Relaxed crystal structures

Cr2TiSnO8 (Imm2), relaxed in r2SCAN+U:
{"group": "Imm2", "cell": {"a": 6.419, "b": 6.443, "c": 6.027}, "sites": [["Cr", "2a", 0, 0, 0], ["Ti", "2a", 0, 0, 0.5027], ["Cr", "2b", 0, 0.5, 0.2507], ["Sn", "2b", 0, 0.5, 0.7538], ["O", "4c", 0.2957, 0, 0.9913], ["O", "4c", 0.3012, 0, 0.5172], ["O", "4d", 0, 0.1999, 0.251], ["O", "4d", 0, 0.1877, 0.755]]}

Cr2NbVO8 (Imm2), relaxed in r2SCAN+U:
{"group": "Imm2", "cell": {"a": 6.497, "b": 6.482, "c": 5.895}, "sites": [["Cr", "2a", 0, 0, 0], ["V", "2a", 0, 0, 0.4889], ["Cr", "2b", 0, 0.5, 0.2584], ["Nb", "2b", 0, 0.5, 0.7497], ["O", "4c", 0.2996, 0, 0.0092], ["O", "4c", 0.2994, 0, 0.5071], ["O", "4d", 0, 0.1939, 0.2736], ["O", "4d", 0, 0.1893, 0.7442]]}

Cr2TiNbO8 (Imm2), relaxed in r2SCAN+U:
{"group": "Imm2", "cell": {"a": 6.516, "b": 6.437, "c": 5.959}, "sites": [["Cr", "2a", 0, 0, 0], ["Ti", "2a", 0, 0, 0.4965], ["Cr", "2b", 0, 0.5, 0.241], ["Nb", "2b", 0, 0.5, 0.7367], ["O", "4c", 0.302, 0, -0.005], ["O", "4c", 0.3023, 0, 0.4967], ["O", "4d", 0, 0.2028, 0.2471], ["O", "4d", 0, 0.1927, 0.7471]]}

MnCr2NbO8 (Imm2), relaxed in r2SCAN+U:
{"group": "Imm2", "cell": {"a": 6.438, "b": 6.369, "c": 5.925}, "sites": [["Cr", "2a", 0, 0, 0], ["Mn", "2a", 0, 0, 0.4983], ["Cr", "2b", 0, 0.5, 0.2511], ["Nb", "2b", 0, 0.5, 0.7459], ["O", "4c", 0.3025, 0, -0.0038], ["O", "4c", 0.2982, 0, 0.4976], ["O", "4d", 0, 0.1982, 0.2508], ["O", "4d", 0, 0.1895, 0.7416]]}

MnCr2VO8 (Imm2), relaxed in r2SCAN+U:
{"group": "Imm2", "cell": {"a": 6.33, "b": 6.263, "c": 5.79}, "sites": [["Cr", "2a", 0, 0, 0], ["Mn", "2a", 0, 0, 0.4976], ["Cr", "2b", 0, 0.5, 0.2465], ["V", "2b", 0, 0.5, 0.7376], ["O", "4c", 0.3058, 0, 0.0084], ["O", "4c", 0.3046, 0, 0.4872], ["O", "4d", 0, 0.1998, 0.2506], ["O", "4d", 0, 0.1958, 0.743]]}

MnCr2SbO8 (Imm2), relaxed in r2SCAN+U:
{"group": "Imm2", "cell": {"a": 6.384, "b": 6.32, "c": 5.984}, "sites": [["Cr", "2a", 0, 0, 0], ["Mn", "2a", 0, 0, 0.4914], ["Cr", "2b", 0, 0.5, 0.2499], ["Sb", "2b", 0, 0.5, 0.7427], ["O", "4c", 0.3033, 0, -0.0093], ["O", "4c", 0.3007, 0, 0.4966], ["O", "4d", 0, 0.1968, 0.2488], ["O", "4d", 0, 0.1892, 0.7391]]}

MnCr2WO8 (Imm2), relaxed in r2SCAN+U:
{"group": "Imm2", "cell": {"a": 6.467, "b": 6.374, "c": 5.9}, "sites": [["Cr", "2a", 0, 0, 0], ["Mn", "2a", 0, 0, 0.4867], ["Cr", "2b", 0, 0.5, 0.2487], ["W", "2b", 0, 0.5, 0.7422], ["O", "4c", 0.3043, 0, 0.0065], ["O", "4c", 0.3025, 0, 0.4869], ["O", "4d", 0, 0.1933, 0.2547], ["O", "4d", 0, 0.1961, 0.7386]]}

Cr2VWO8 (Imm2), relaxed in r2SCAN+U:
{"group": "Imm2", "cell": {"a": 6.493, "b": 6.396, "c": 5.949}, "sites": [["Cr", "2a", 0, 0, 0], ["V", "2a", 0, 0, 0.4843], ["Cr", "2b", 0, 0.5, 0.2488], ["W", "2b", 0, 0.5, 0.7435], ["O", "4c", 0.3047, 0, 0.0094], ["O", "4c", 0.3036, 0, 0.4911], ["O", "4d", 0, 0.1939, 0.2521], ["O", "4d", 0, 0.1993, 0.7464]]}

Cr2VMoO8 (Cm), relaxed in r2SCAN+U:
{"group": "Cm", "cell": {"a": 8.789, "b": 6.374, "c": 5.947, "beta": 131.85}, "sites": [["Cr", "2a", 0, 0, 0], ["Cr", "2a", 0.4847, 0, 0.7371], ["V", "2a", 0.0199, 0, 0.5348], ["Mo", "2a", 0.5173, 0, 0.2847], ["O", "2a", 0.2931, 0, 0.8002], ["O", "2a", 0.2988, 0, 0.2827], ["O", "2a", 0.6747, 0, 0.1821], ["O", "2a", 0.6936, 0, 0.6947], ["O", "4b", 0.4894, 0.3063, 0.7369], ["O", "4b", 0.4959, 0.3012, 0.2508]]}

GaCr2WO8 (Imm2), relaxed in r2SCAN+U:
{"group": "Imm2", "cell": {"a": 6.524, "b": 6.329, "c": 5.923}, "sites": [["Cr", "2a", 0, 0, 0], ["Ga", "2a", 0, 0, 0.4919], ["Cr", "2b", 0, 0.5, 0.2398], ["W", "2b", 0, 0.5, 0.7411], ["O", "4c", 0.305, 0, 0.0016], ["O", "4c", 0.3073, 0, 0.4849], ["O", "4d", 0, 0.2038, 0.2425], ["O", "4d", 0, 0.1971, 0.7443]]}

Cr2VMoO8 (Cm), relaxed in r2SCANh:
{"group": "Cm", "cell": {"a": 8.771, "b": 6.344, "c": 5.924, "beta": 131.5}, "sites": [["Cr", "2a", 0, 0, 0], ["Cr", "2a", 0.4825, 0, 0.7354], ["V", "2a", 0.0242, 0, 0.5398], ["Mo", "2a", 0.5191, 0, 0.2904], ["O", "2a", 0.2908, 0, 0.7975], ["O", "2a", 0.2986, 0, 0.2821], ["O", "2a", 0.6681, 0, 0.1773], ["O", "2a", 0.6934, 0, 0.6958], ["O", "4b", 0.4878, 0.3065, 0.7352], ["O", "4b", 0.4942, 0.3009, 0.2508]]}

Cr2VMoO8 (Imm2), relaxed in r2SCAN+U:
{"group": "Imm2", "cell": {"a": 6.522, "b": 6.303, "c": 5.98}, "sites": [["Cr", "2a", 0, 0, 0.253], ["Cr", "2a", 0, 0, 0.7456], ["V", "2b", 0, 0.5, 0.525], ["Mo", "2b", 0, 0.5, 0.0219], ["O", "4c", 0.3005, 0, 0.7399], ["O", "4c", 0.3074, 0, 0.2623], ["O", "4d", 0, 0.198, 0.9967], ["O", "4d", 0, 0.208, 0.4953]]}

Cr2VMoO8 (P1), relaxed in r2SCAN+U:
{"group": "P1", "cell": {"a": 3.871, "b": 6.295, "c": 6.407, "alpha": 73.46, "beta": 89.9, "gamma": 72.51}, "sites": [["Cr", "1a", 0, 0, 0], ["Cr", "1a", 0.4186, 0.1745, 0.6329], ["V", "1a", 0.1548, 0.7935, 0.5934], ["Mo", "1a", 0.3122, 0.3815, 0.0406], ["O", "1a", 0.0647, 0.8773, 0.3223], ["O", "1a", 0.141, 0.7094, 0.9405], ["O", "1a", 0.2756, 0.4873, 0.6721], ["O", "1a", 0.3555, 0.3034, 0.3234], ["O", "1a", 0.467, 0.0685, 0.9616], ["O", "1a", 0.5702, 0.8503, 0.617], ["O", "1a", 0.8393, 0.3308, 0.0034], ["O", "1a", 0.9507, 0.1068, 0.6682]]}
